Relaxed structures: Fd-3m Ti2C(110) on Fm-3m NaH(100)

2 cells of Ti2C(110) on 9 of NaH(100), with [1-12] along [011]; the film is strained by +1.5% and −4.3% in the plane and +1.5% along its normal. The learned potential PET-MAD placed the film on the substrate, for up to three pairs of terminations. DFT then relaxed up to 6 Å on each side of the interface, with the rest of the substrate held and the rest of the film rigid, and the same atoms of each slab alone.

The interface (32 C, 72 H, 72 Na and 64 Ti atoms), relaxed in r2SCAN+rVV10:
240
Lattice="-10.0954 0 0 -3.3651 -10.0954 0 0 0 44.8" pbc="T T F"
H -10.097 -10.091 6.888
H -6.732 -10.091 6.888
H -3.367 -10.091 6.888
Na -11.775 -8.413 6.91
Na -8.41 -8.413 6.91
Na -5.045 -8.413 6.91
H -10.097 -6.726 6.888
H -6.732 -6.726 6.888
H -3.367 -6.726 6.888
Na -11.775 -5.048 6.91
Na -8.41 -5.048 6.91
Na -5.045 -5.048 6.91
H -10.097 -3.361 6.888
H -6.732 -3.361 6.888
H -3.367 -3.361 6.888
Na -8.41 -1.682 6.91
Na -5.045 -1.682 6.91
Na -1.68 -1.682 6.91
Na -13.45 -10.089 9.278
Na -10.085 -10.089 9.278
Na -6.72 -10.089 9.278
H -11.775 -8.406 9.284
H -8.41 -8.406 9.284
H -5.045 -8.406 9.284
Na -10.085 -6.723 9.278
Na -6.72 -6.723 9.278
Na -3.355 -6.723 9.278
H -8.41 -5.041 9.284
H -5.045 -5.041 9.284
H -1.68 -5.041 9.284
Na -10.085 -3.358 9.278
Na -6.72 -3.358 9.278
Na -3.355 -3.358 9.278
H -8.41 -1.676 9.284
H -5.045 -1.676 9.284
H -1.68 -1.676 9.284
Na -11.778 -8.413 11.652
Na -8.413 -8.413 11.652
Na -5.048 -8.413 11.652
H -10.095 -6.73 11.652
H -6.73 -6.73 11.652
H -3.365 -6.73 11.652
Na -8.413 -5.048 11.652
Na -5.048 -5.048 11.652
Na -1.683 -5.048 11.652
H -10.095 -3.365 11.652
H -6.73 -3.365 11.652
H -3.365 -3.365 11.652
Na -8.413 -1.683 11.652
Na -5.048 -1.683 11.652
Na -1.683 -1.683 11.652
H -6.73 0 11.652
H -3.365 0 11.652
H 0 0 11.652
H -11.778 -8.413 14.032
H -8.413 -8.413 14.032
H -5.048 -8.413 14.032
Na -10.095 -6.73 14.032
Na -6.73 -6.73 14.032
Na -3.365 -6.73 14.032
H -8.413 -5.048 14.032
H -5.048 -5.048 14.032
H -1.683 -5.048 14.032
Na -10.095 -3.365 14.032
Na -6.73 -3.365 14.032
Na -3.365 -3.365 14.032
H -8.413 -1.683 14.032
H -5.048 -1.683 14.032
H -1.683 -1.683 14.032
Na -6.73 0 14.032
Na -3.365 0 14.032
Na 0 0 14.032
Na -11.778 -8.413 16.411
Na -8.413 -8.413 16.411
Na -5.048 -8.413 16.411
H -10.095 -6.73 16.411
H -6.73 -6.73 16.411
H -3.365 -6.73 16.411
Na -8.413 -5.048 16.411
Na -5.048 -5.048 16.411
Na -1.683 -5.048 16.411
H -10.095 -3.365 16.411
H -6.73 -3.365 16.411
H -3.365 -3.365 16.411
Na -8.413 -1.683 16.411
Na -5.048 -1.683 16.411
Na -1.683 -1.683 16.411
H -6.73 0 16.411
H -3.365 0 16.411
H 0 0 16.411
H -11.778 -8.413 18.791
H -8.413 -8.413 18.791
H -5.048 -8.413 18.791
Na -10.095 -6.73 18.791
Na -6.73 -6.73 18.791
Na -3.365 -6.73 18.791
H -8.413 -5.048 18.791
H -5.048 -5.048 18.791
H -1.683 -5.048 18.791
Na -10.095 -3.365 18.791
Na -6.73 -3.365 18.791
Na -3.365 -3.365 18.791
H -8.413 -1.683 18.791
H -5.048 -1.683 18.791
H -1.683 -1.683 18.791
Na -6.73 0 18.791
Na -3.365 0 18.791
Na 0 0 18.791
H -3.34 -6.801 20.951
H -6.785 -3.461 21.05
H -10.029 -9.993 21.078
Na -5.087 -8.312 21.095
Na -1.748 -5.108 21.082
Na -8.376 -5.036 21.103
H -3.215 -3.42 21.102
Na -8.452 -8.394 21.158
Na -5.128 -1.867 21.188
Na -1.771 -1.684 21.245
Na -8.204 -1.547 21.221
H -6.803 -10.063 21.265
Na -11.846 -8.427 21.31
H -6.771 -6.717 21.329
Na -4.915 -5.009 21.297
H -10.07 -3.375 21.313
H -0.138 -0.006 21.325
H -10.105 -6.658 21.427
H -4.832 -2.388 23.292
H -4.348 -5.565 23.411
Na -9.428 -2.948 23.414
H -7.904 -1.553 23.48
Na -4.159 -0.394 23.534
Na -3.87 -9.673 23.604
H -12.168 -8.252 23.62
Na -6.323 -6.368 23.743
Na -10.609 -6.762 23.813
Na -3.249 -3.691 23.991
H -2.175 -1.162 24.006
H -5.996 -8.66 24.25
H -8.09 -7.488 24.612
H -9.425 -5.016 24.605
H -0.977 -2.769 24.712
Na -6.34 -2.743 24.747
Na -11.175 -9.952 24.919
Na -3.465 -6.819 25.006
Ti -1.678 -1.327 25.834
C -8.669 -9.986 25.896
Ti -7.062 -8.803 25.861
Ti -8.469 -6.187 25.95
C -6.86 -5.066 26.011
C -1.962 -5.12 25.994
Ti -10.458 -4.005 25.968
C -0.079 -0.208 25.974
Ti -4.486 -1.118 27.248
C -2.706 -0.042 27.213
Ti -4.289 -9.079 27.309
Ti -9.436 -8.897 27.395
C -7.745 -7.575 27.375
Ti -11.227 -6.276 27.408
Ti -6.057 -6.253 27.412
C -9.46 -5.11 27.421
Ti -7.7 -3.944 27.436
Ti -2.763 -3.946 27.414
C -1.066 -2.619 27.385
Ti -9.442 -1.328 27.435
Ti -6.888 -8.881 28.774
Ti -1.92 -1.327 28.776
Ti -8.598 -6.37 28.85
C -6.926 -5.112 28.95
C -1.896 -5.112 28.938
Ti -10.321 -3.855 28.854
C -0.216 -0.094 28.911
C -5.215 -0.04 28.88
Ti -11.986 -8.926 29.039
Ti -6.903 -1.29 29.035
Ti -3.573 -6.371 29.051
Ti -5.243 -3.857 29.051
Ti -4.43 -1.258 30.444
Ti -9.399 -8.996 30.459
Ti -4.372 -8.96 30.454
C -2.725 -7.646 30.479
Ti -11.177 -6.327 30.468
Ti -6.122 -6.274 30.487
C -4.405 -5.112 30.495
Ti -2.687 -3.95 30.483
Ti -7.729 -3.891 30.474
C -6.078 -2.575 30.478
Ti -9.492 -1.229 30.471
C -7.763 -0.063 30.485
Ti -11.985 -8.91 31.916
Ti -3.547 -6.357 31.917
Ti -5.255 -3.862 31.916
Ti -6.912 -1.31 31.917
C -6.926 -5.11 32.017
C -1.878 -5.111 32.018
C -5.243 -0.063 32.018
C -0.196 -0.062 32.017
Ti -6.938 -8.909 32.119
Ti -8.596 -6.359 32.121
Ti -10.303 -3.862 32.119
Ti -1.866 -1.311 32.121
C -7.768 -7.635 33.542
C -9.45 -5.113 33.544
C -1.038 -2.588 33.542
C -2.719 -0.065 33.544
Ti -4.362 -8.997 33.554
Ti -9.427 -8.949 33.555
Ti -11.172 -6.271 33.554
Ti -6.111 -6.32 33.557
Ti -7.727 -3.949 33.554
Ti -2.697 -3.901 33.555
Ti -9.476 -1.272 33.557
Ti -4.442 -1.223 33.554
Ti -6.939 -8.905 34.982
Ti -8.598 -6.364 34.986
Ti -10.304 -3.857 34.982
Ti -1.868 -1.316 34.986
C -6.934 -5.118 35.094
C -1.87 -5.107 35.094
C -5.235 -0.06 35.094
C -0.203 -0.07 35.094
Ti -11.983 -8.918 35.162
Ti -3.549 -6.354 35.163
Ti -5.253 -3.87 35.162
Ti -6.914 -1.306 35.163
Ti -9.391 -9.001 36.602
Ti -4.397 -8.939 36.577
C -2.718 -7.639 36.612
Ti -11.142 -6.328 36.578
Ti -6.149 -6.272 36.604
Ti -2.66 -3.953 36.602
Ti -7.762 -3.891 36.577
C -6.083 -2.591 36.612
Ti -4.412 -1.28 36.578
Ti -9.514 -1.225 36.604
C -4.405 -5.117 36.65
C -7.77 -0.069 36.65
Ti -12.029 -8.921 37.989
Ti -3.509 -6.361 37.988
Ti -5.299 -3.873 37.989
Ti -6.875 -1.313 37.988

The strained slab of Fd-3m Ti2C(110) alone (32 C and 64 Ti atoms), relaxed in r2SCAN+rVV10:
96
Lattice="-10.0954 0 0 -3.3651 -10.0954 0 0 0 25.6" pbc="T T F"
C -8.508 -9.986 6.744
C -7.011 -5.283 6.744
C -1.778 -4.938 6.744
C -0.281 -0.235 6.744
Ti -6.925 -8.897 6.856
Ti -8.594 -6.371 6.855
Ti -10.29 -3.849 6.856
Ti -1.864 -1.324 6.856
Ti -4.269 -9.036 8.14
Ti -11.251 -6.232 8.14
Ti -7.634 -3.988 8.139
Ti -4.52 -1.185 8.14
Ti -9.456 -8.968 8.179
C -7.76 -7.634 8.229
Ti -6.064 -6.301 8.179
C -9.442 -5.11 8.209
Ti -2.726 -3.92 8.179
C -1.03 -2.586 8.229
Ti -9.429 -1.253 8.179
C -2.712 -0.063 8.209
Ti -6.918 -8.896 9.686
Ti -8.601 -6.372 9.686
C -6.907 -5.12 9.723
C -1.882 -5.101 9.723
Ti -10.283 -3.849 9.686
Ti -1.871 -1.324 9.686
C -5.247 -0.053 9.723
C -0.177 -0.072 9.723
Ti -11.968 -8.909 9.871
Ti -3.552 -6.359 9.871
Ti -5.237 -3.861 9.871
Ti -6.917 -1.311 9.871
Ti -9.404 -8.995 11.295
Ti -4.354 -8.953 11.279
C -2.712 -7.633 11.303
Ti -11.165 -6.314 11.28
Ti -6.116 -6.272 11.296
C -4.395 -5.11 11.312
Ti -7.72 -3.906 11.279
Ti -2.674 -3.947 11.295
C -6.077 -2.586 11.303
Ti -4.435 -1.266 11.28
Ti -9.481 -1.224 11.296
C -7.76 -0.062 11.312
Ti -11.978 -8.909 12.738
Ti -3.54 -6.357 12.739
Ti -5.248 -3.861 12.738
Ti -6.905 -1.309 12.739
C -6.92 -5.109 12.839
C -1.872 -5.11 12.84
C -5.237 -0.062 12.84
C -0.19 -0.062 12.839
Ti -6.931 -8.909 12.941
Ti -8.589 -6.358 12.943
Ti -10.296 -3.861 12.941
Ti -1.859 -1.31 12.943
Ti -4.356 -8.996 14.376
Ti -9.42 -8.948 14.377
C -7.761 -7.635 14.364
Ti -11.166 -6.27 14.376
Ti -6.104 -6.319 14.379
C -9.443 -5.113 14.366
Ti -7.721 -3.948 14.376
Ti -2.69 -3.901 14.377
C -1.031 -2.587 14.364
Ti -9.469 -1.272 14.379
Ti -4.436 -1.222 14.376
C -2.713 -0.065 14.366
Ti -6.932 -8.904 15.804
Ti -8.591 -6.363 15.808
Ti -10.297 -3.857 15.804
Ti -1.861 -1.315 15.808
C -6.927 -5.117 15.916
C -1.863 -5.107 15.915
C -5.228 -0.059 15.915
C -0.197 -0.07 15.916
Ti -11.977 -8.917 15.984
Ti -3.542 -6.353 15.984
Ti -5.246 -3.87 15.984
Ti -6.907 -1.305 15.984
Ti -9.384 -9.001 17.424
Ti -4.39 -8.938 17.399
C -2.711 -7.638 17.434
Ti -11.136 -6.327 17.4
Ti -6.143 -6.272 17.426
Ti -2.654 -3.953 17.424
Ti -7.755 -3.89 17.399
C -6.076 -2.591 17.434
Ti -4.405 -1.28 17.4
Ti -9.508 -1.224 17.426
C -4.399 -5.116 17.472
C -7.764 -0.068 17.472
Ti -12.023 -8.921 18.81
Ti -3.503 -6.361 18.81
Ti -5.292 -3.873 18.81
Ti -6.868 -1.313 18.81

The interface (32 C, 72 H, 72 Na and 64 Ti atoms), relaxed in r2SCAN+rVV10:
240
Lattice="-10.0954 0 0 -3.3651 -10.0954 0 0 0 44.8" pbc="T T F"
H -10.097 -10.091 6.895
H -6.732 -10.091 6.895
H -3.367 -10.091 6.895
Na -11.775 -8.413 6.916
Na -8.41 -8.413 6.916
Na -5.045 -8.413 6.916
H -10.097 -6.726 6.895
H -6.732 -6.726 6.895
H -3.367 -6.726 6.895
Na -11.775 -5.048 6.916
Na -8.41 -5.048 6.916
Na -5.045 -5.048 6.916
H -10.097 -3.361 6.895
H -6.732 -3.361 6.895
H -3.367 -3.361 6.895
Na -8.41 -1.682 6.916
Na -5.045 -1.682 6.916
Na -1.68 -1.682 6.916
Na -13.45 -10.089 9.285
Na -10.085 -10.089 9.285
Na -6.72 -10.089 9.285
H -11.775 -8.406 9.291
H -8.41 -8.406 9.291
H -5.045 -8.406 9.291
Na -10.085 -6.723 9.285
Na -6.72 -6.723 9.285
Na -3.355 -6.723 9.285
H -8.41 -5.041 9.291
H -5.045 -5.041 9.291
H -1.68 -5.041 9.291
Na -10.085 -3.358 9.285
Na -6.72 -3.358 9.285
Na -3.355 -3.358 9.285
H -8.41 -1.676 9.291
H -5.045 -1.676 9.291
H -1.68 -1.676 9.291
Na -11.778 -8.413 11.659
Na -8.413 -8.413 11.659
Na -5.048 -8.413 11.659
H -10.095 -6.73 11.659
H -6.73 -6.73 11.659
H -3.365 -6.73 11.659
Na -8.413 -5.048 11.659
Na -5.048 -5.048 11.659
Na -1.683 -5.048 11.659
H -10.095 -3.365 11.659
H -6.73 -3.365 11.659
H -3.365 -3.365 11.659
Na -8.413 -1.683 11.659
Na -5.048 -1.683 11.659
Na -1.683 -1.683 11.659
H -6.73 0 11.659
H -3.365 0 11.659
H 0 0 11.659
H -11.778 -8.413 14.039
H -8.413 -8.413 14.039
H -5.048 -8.413 14.039
Na -10.095 -6.73 14.039
Na -6.73 -6.73 14.039
Na -3.365 -6.73 14.039
H -8.413 -5.048 14.039
H -5.048 -5.048 14.039
H -1.683 -5.048 14.039
Na -10.095 -3.365 14.039
Na -6.73 -3.365 14.039
Na -3.365 -3.365 14.039
H -8.413 -1.683 14.039
H -5.048 -1.683 14.039
H -1.683 -1.683 14.039
Na -6.73 0 14.039
Na -3.365 0 14.039
Na 0 0 14.039
Na -11.778 -8.413 16.418
Na -8.413 -8.413 16.418
Na -5.048 -8.413 16.418
H -10.095 -6.73 16.418
H -6.73 -6.73 16.418
H -3.365 -6.73 16.418
Na -8.413 -5.048 16.418
Na -5.048 -5.048 16.418
Na -1.683 -5.048 16.418
H -10.095 -3.365 16.418
H -6.73 -3.365 16.418
H -3.365 -3.365 16.418
Na -8.413 -1.683 16.418
Na -5.048 -1.683 16.418
Na -1.683 -1.683 16.418
H -6.73 0 16.418
H -3.365 0 16.418
H 0 0 16.418
H -11.778 -8.413 18.797
H -8.413 -8.413 18.797
H -5.048 -8.413 18.797
Na -10.095 -6.73 18.797
Na -6.73 -6.73 18.797
Na -3.365 -6.73 18.797
H -8.413 -5.048 18.797
H -5.048 -5.048 18.797
H -1.683 -5.048 18.797
Na -10.095 -3.365 18.797
Na -6.73 -3.365 18.797
Na -3.365 -3.365 18.797
H -8.413 -1.683 18.797
H -5.048 -1.683 18.797
H -1.683 -1.683 18.797
Na -6.73 0 18.797
Na -3.365 0 18.797
Na 0 0 18.797
H -10.069 -3.41 20.975
Na -5.072 -1.717 21.002
Na -5.064 -8.628 21.143
Na -1.674 -4.976 21.146
H -3.528 -0.11 21.072
H -9.993 -0.04 21.144
Na -11.85 -8.442 21.191
Na -8.235 -8.271 21.195
H -6.593 -6.642 21.215
Na -5.02 -4.991 21.164
Na -8.478 -1.712 21.163
H -10.208 -6.783 21.254
H -3.41 -6.697 21.271
Na -8.502 -5.058 21.277
H -3.405 -3.336 21.295
Na -1.587 -1.675 21.264
H -6.663 -0.009 21.312
H -6.761 -3.325 21.355
H -5.308 -9.138 23.237
Na -8.964 -9.963 23.397
H -1.194 -2.204 23.427
Na -5.292 -6.95 23.483
H -8.195 -7.963 23.579
Na -10.229 -6.84 23.552
H -8.941 -5.014 23.586
Na -3.207 -2.84 23.629
Na -7.167 -3.6 23.712
H -4.933 -4.649 24.07
Na -0.324 -0.269 24.057
H -10.759 -9.984 24.543
H -12.177 -7.44 24.525
H -5.432 -2.148 24.494
Na -10.25 -3.563 24.873
Na -6.485 -9.183 25.123
Na -8.033 -6.352 25.234
H -2.833 -4.268 25.394
C -8.276 -2.409 25.83
Ti -6.672 -1.295 25.828
Ti -11.533 -8.78 25.901
C -4.826 -7.482 25.874
Ti -3.193 -6.341 25.869
Ti -4.854 -3.798 25.876
Ti -7.527 -3.66 27.231
C -5.753 -2.541 27.243
Ti -4.077 -8.7 27.274
C -12.438 -7.54 27.288
Ti -5.705 -6.373 27.266
C -4.091 -5.084 27.32
Ti -2.455 -3.772 27.28
Ti -4.015 -1.398 27.345
Ti -9.123 -1.301 27.266
C -7.42 -0.02 27.304
Ti -9.118 -8.833 27.379
Ti -10.685 -6.43 27.382
Ti -11.628 -8.836 28.739
Ti -4.914 -3.784 28.74
Ti -6.607 -1.306 28.74
C -4.905 -7.574 28.814
Ti -3.21 -6.317 28.767
C -3.218 -2.557 28.824
C -8.301 -2.534 28.796
Ti -6.575 -8.84 28.938
C -9.929 -7.611 28.853
Ti -8.266 -6.32 28.943
Ti -9.967 -3.805 28.936
Ti -1.556 -1.291 28.937
Ti -4.102 -8.788 30.36
Ti -9.136 -8.749 30.393
C -7.424 -7.586 30.386
Ti -10.749 -6.383 30.371
Ti -5.715 -6.426 30.376
C -9.114 -5.057 30.388
Ti -7.477 -3.74 30.354
Ti -2.421 -3.701 30.383
C -10.801 -2.544 30.385
Ti -9.084 -1.382 30.363
Ti -4.024 -1.33 30.36
C -2.381 -0.011 30.384
Ti -6.576 -8.832 31.819
Ti -8.284 -6.337 31.818
Ti -9.941 -3.784 31.819
Ti -1.553 -1.289 31.818
C -9.955 -7.584 31.919
C -4.907 -7.585 31.92
C -8.273 -2.537 31.92
C -3.225 -2.537 31.919
Ti -11.625 -8.833 32.023
Ti -3.236 -6.336 32.021
Ti -4.895 -3.785 32.023
Ti -6.601 -1.288 32.021
C -12.478 -7.589 33.442
C -4.069 -5.064 33.442
C -5.748 -2.541 33.442
C -7.434 -0.016 33.442
Ti -9.14 -8.795 33.47
Ti -4.104 -8.751 33.45
Ti -10.756 -6.425 33.468
Ti -5.726 -6.38 33.458
Ti -7.469 -3.703 33.45
Ti -2.41 -3.747 33.47
Ti -4.026 -1.377 33.468
Ti -9.091 -1.332 33.458
Ti -11.632 -8.842 34.869
Ti -3.237 -6.332 34.879
Ti -4.902 -3.794 34.869
Ti -6.602 -1.284 34.879
C -9.97 -7.601 35.021
C -4.897 -7.594 34.986
C -3.24 -2.554 35.021
C -8.262 -2.546 34.986
Ti -6.577 -8.849 35.055
Ti -8.276 -6.361 35.067
Ti -9.942 -3.802 35.055
Ti -1.546 -1.313 35.067
Ti -4.081 -8.815 36.475
C -7.43 -7.616 36.53
Ti -5.679 -6.456 36.498
C -9.115 -5.095 36.499
Ti -7.446 -3.767 36.475
C -10.795 -2.568 36.53
Ti -9.045 -1.409 36.498
C -2.385 -0.047 36.499
Ti -9.211 -8.747 36.597
Ti -10.806 -6.407 36.561
Ti -2.481 -3.7 36.597
Ti -4.075 -1.359 36.561
Ti -6.513 -8.846 37.87
Ti -8.313 -6.378 37.926
Ti -9.878 -3.798 37.87
Ti -1.583 -1.33 37.926
C -9.887 -7.469 37.962
C -3.157 -2.421 37.962

The strained slab of Fd-3m Ti2C(110) alone (32 C and 64 Ti atoms), relaxed in r2SCAN+rVV10:
96
Lattice="-10.0954 0 0 -3.3651 -10.0954 0 0 0 25.6" pbc="T T F"
C -4.8 -7.432 6.723
C -8.165 -2.385 6.723
Ti -11.602 -8.884 6.823
Ti -3.207 -6.346 6.804
Ti -4.873 -3.837 6.823
Ti -6.572 -1.299 6.804
Ti -4.152 -8.733 8.093
Ti -10.67 -6.498 8.142
Ti -5.743 -6.4 8.139
Ti -7.517 -3.686 8.094
Ti -3.94 -1.451 8.142
Ti -9.108 -1.352 8.139
Ti -9.111 -8.821 8.19
C -12.457 -7.616 8.169
C -4.046 -5.092 8.204
Ti -2.381 -3.773 8.19
C -5.726 -2.568 8.169
C -7.412 -0.044 8.204
Ti -11.61 -8.86 9.639
Ti -3.216 -6.366 9.644
Ti -4.88 -3.812 9.639
Ti -6.581 -1.318 9.644
C -9.934 -7.621 9.705
C -4.917 -7.608 9.677
C -8.282 -2.56 9.677
C -3.204 -2.574 9.705
Ti -6.583 -8.862 9.821
Ti -8.268 -6.35 9.833
Ti -9.948 -3.814 9.821
Ti -1.538 -1.302 9.833
Ti -4.1 -8.81 11.24
Ti -10.742 -6.394 11.246
Ti -5.702 -6.448 11.248
Ti -7.466 -3.762 11.24
Ti -9.067 -1.401 11.248
Ti -4.012 -1.347 11.246
Ti -9.134 -8.764 11.268
C -7.419 -7.604 11.269
C -9.105 -5.075 11.266
Ti -2.404 -3.716 11.268
C -10.784 -2.557 11.269
C -2.375 -0.027 11.266
Ti -6.566 -8.848 12.699
Ti -8.273 -6.352 12.698
Ti -9.931 -3.8 12.699
Ti -1.543 -1.305 12.698
C -9.945 -7.6 12.799
C -4.897 -7.601 12.801
C -8.262 -2.553 12.801
C -3.215 -2.552 12.799
Ti -11.615 -8.849 12.904
Ti -3.226 -6.352 12.902
Ti -4.884 -3.801 12.904
Ti -6.591 -1.304 12.902
Ti -9.13 -8.81 14.35
Ti -4.093 -8.766 14.331
C -12.468 -7.604 14.322
Ti -10.746 -6.441 14.349
Ti -5.716 -6.396 14.338
C -4.058 -5.079 14.322
Ti -2.4 -3.763 14.35
Ti -7.459 -3.719 14.331
C -5.738 -2.557 14.322
Ti -4.016 -1.393 14.349
Ti -9.081 -1.348 14.338
C -7.423 -0.032 14.322
Ti -11.622 -8.857 15.749
Ti -4.892 -3.81 15.749
Ti -3.227 -6.348 15.759
Ti -6.592 -1.3 15.759
Ti -6.567 -8.865 15.935
C -9.96 -7.617 15.901
C -4.887 -7.61 15.867
Ti -8.266 -6.377 15.947
Ti -9.932 -3.817 15.935
C -8.252 -2.562 15.867
C -3.23 -2.569 15.901
Ti -1.535 -1.329 15.947
Ti -4.07 -8.83 17.355
C -7.42 -7.632 17.41
Ti -5.669 -6.472 17.378
Ti -10.795 -6.422 17.442
C -9.105 -5.11 17.38
Ti -7.436 -3.783 17.355
C -10.785 -2.584 17.41
Ti -9.034 -1.424 17.378
Ti -4.065 -1.375 17.442
C -2.374 -0.063 17.38
Ti -9.201 -8.763 17.478
Ti -2.47 -3.715 17.478
Ti -6.503 -8.861 18.75
C -9.877 -7.484 18.843
Ti -8.303 -6.394 18.806
Ti -9.868 -3.814 18.75
C -3.147 -2.437 18.843
Ti -1.573 -1.346 18.806
